Relaxed structures from a DFT study of one impact of a neutral 25 eV Ne atom on bare Cu(111); incident along the normal, aimed at a point 0.1 Å from the highest Cu atom, on a line that passes 0.10 Å from Cu at the top and 1.36 Å from Cu 2.1 Å below the top

They can include metastable forms, forms that only their symmetry keeps from distorting, and reference structures, such as a clean host or a free molecule. Many lattices were held, and may come from another functional. Learned potentials proposed many of the starting structures, and made any amorphous part.

A slab after an impact (155 Cu atoms), relaxed in r2SCAN with the first 31 atoms held:
155
Lattice="13.0813 5.035 0 -10.9011 8.8113 0 0 0 22.2" pbc="T T F"
Cu 0.727 1.259 2
Cu -1.453 2.518 2
Cu 2.907 2.518 2
Cu -3.634 3.776 2
Cu 0.727 3.776 2
Cu 5.087 3.776 2
Cu 9.448 3.776 2
Cu -5.814 5.035 2
Cu -1.454 5.035 2
Cu 2.907 5.035 2
Cu 7.267 5.035 2
Cu 11.628 5.035 2
Cu -3.634 6.294 2
Cu 0.727 6.294 2
Cu 5.087 6.294 2
Cu 9.448 6.294 2
Cu -5.814 7.552 2
Cu -1.454 7.552 2
Cu 2.907 7.552 2
Cu 7.267 7.553 2
Cu -7.994 8.811 2
Cu -3.634 8.811 2
Cu 0.727 8.811 2
Cu 5.087 8.811 2
Cu -5.814 10.07 2
Cu -1.453 10.07 2
Cu 2.907 10.07 2
Cu -3.634 11.329 2
Cu 0.727 11.329 2
Cu 5.087 11.329 2
Cu 2.907 12.587 2
Cu -0.73 1.258 4.081
Cu -2.916 2.514 4.085
Cu 1.451 2.516 4.083
Cu 5.821 2.52 4.081
Cu -0.726 3.782 4.082
Cu 3.634 3.779 4.081
Cu 7.992 3.781 4.08
Cu -2.907 5.028 4.083
Cu 1.458 5.037 4.082
Cu 5.809 5.034 4.087
Cu 10.178 5.032 4.083
Cu -5.082 6.296 4.082
Cu -0.734 6.297 4.081
Cu 3.635 6.303 4.091
Cu 7.993 6.294 4.088
Cu -7.261 7.543 4.083
Cu 1.452 7.546 4.087
Cu 5.819 7.549 4.102
Cu -2.907 7.552 4.078
Cu -9.441 8.812 4.082
Cu -5.093 8.812 4.08
Cu -0.722 8.816 4.082
Cu 3.634 8.809 4.096
Cu 7.984 8.815 4.094
Cu -7.266 10.074 4.081
Cu -2.906 10.063 4.079
Cu 1.46 10.063 4.086
Cu 5.81 10.059 4.095
Cu -0.733 11.327 4.08
Cu 3.635 11.328 4.087
Cu 1.455 12.577 4.083
Cu 2.184 1.256 6.157
Cu 0 2.519 6.157
Cu 4.357 2.517 6.156
Cu -2.191 3.779 6.16
Cu 2.183 3.786 6.159
Cu 6.542 3.777 6.159
Cu -4.369 5.029 6.165
Cu -0.001 5.032 6.157
Cu 4.369 5.038 6.167
Cu 8.716 5.031 6.161
Cu -6.544 6.291 6.167
Cu -2.179 6.298 6.155
Cu 2.181 6.298 6.169
Cu 6.537 6.301 6.184
Cu 10.899 6.292 6.16
Cu -8.718 7.543 6.16
Cu -4.358 7.545 6.155
Cu 4.356 7.547 6.196
Cu 8.718 7.548 6.177
Cu 0.003 7.552 6.161
Cu -10.899 8.808 6.157
Cu -6.534 8.813 6.156
Cu -2.187 8.811 6.155
Cu 2.183 8.813 6.181
Cu 6.537 8.807 6.205
Cu -4.36 10.073 6.154
Cu 0.002 10.059 6.161
Cu 4.366 10.059 6.185
Cu -2.175 11.329 6.155
Cu 2.184 11.32 6.167
Cu 0.005 12.58 6.159
Cu 0.727 1.262 8.231
Cu -1.455 2.512 8.233
Cu 2.915 2.521 8.231
Cu -3.641 3.774 8.249
Cu 0.722 3.782 8.23
Cu 5.089 3.785 8.236
Cu 9.451 3.763 8.233
Cu -1.459 5.035 8.229
Cu 2.907 5.036 8.243
Cu 7.274 5.034 8.248
Cu 11.632 5.03 8.233
Cu -3.642 6.295 8.231
Cu 0.73 6.305 8.24
Cu 9.442 6.291 8.246
Cu -5.816 7.549 8.232
Cu -1.453 7.545 8.231
Cu -7.995 8.81 8.231
Cu -3.629 8.814 8.229
Cu -5.811 10.067 8.23
Cu -1.451 10.064 8.232
Cu -3.638 11.327 8.232
Cu 0.732 11.323 8.242
Cu 2.919 12.575 8.238
Cu -5.811 5.025 8.272
Cu 5.086 6.296 8.283
Cu 2.914 7.549 8.286
Cu 7.259 7.542 8.296
Cu 0.728 8.809 8.256
Cu 5.084 8.814 8.302
Cu 2.904 10.056 8.281
Cu 5.09 11.32 8.253
Cu -0.732 1.258 10.312
Cu -2.919 2.51 10.324
Cu 1.451 2.515 10.304
Cu 5.822 2.517 10.312
Cu -0.726 3.782 10.305
Cu 3.635 3.775 10.311
Cu 7.996 3.771 10.316
Cu -2.906 5.028 10.312
Cu 1.461 5.035 10.313
Cu 5.808 5.026 10.336
Cu 10.177 5.029 10.313
Cu -5.079 6.3 10.317
Cu -0.732 6.294 10.309
Cu -7.262 7.546 10.312
Cu -2.905 7.551 10.306
Cu -9.447 8.81 10.307
Cu -5.092 8.811 10.306
Cu -0.723 8.813 10.315
Cu -7.265 10.07 10.306
Cu -2.906 10.06 10.31
Cu -0.733 11.323 10.319
Cu 1.454 12.576 10.312
Cu 3.633 6.299 10.379
Cu 7.995 6.278 10.375
Cu 1.45 7.542 10.368
Cu 5.821 7.546 10.391
Cu 3.633 8.808 10.392
Cu 7.989 8.815 10.377
Cu 1.457 10.063 10.37
Cu 5.812 10.067 10.383
Cu 3.634 11.33 10.356
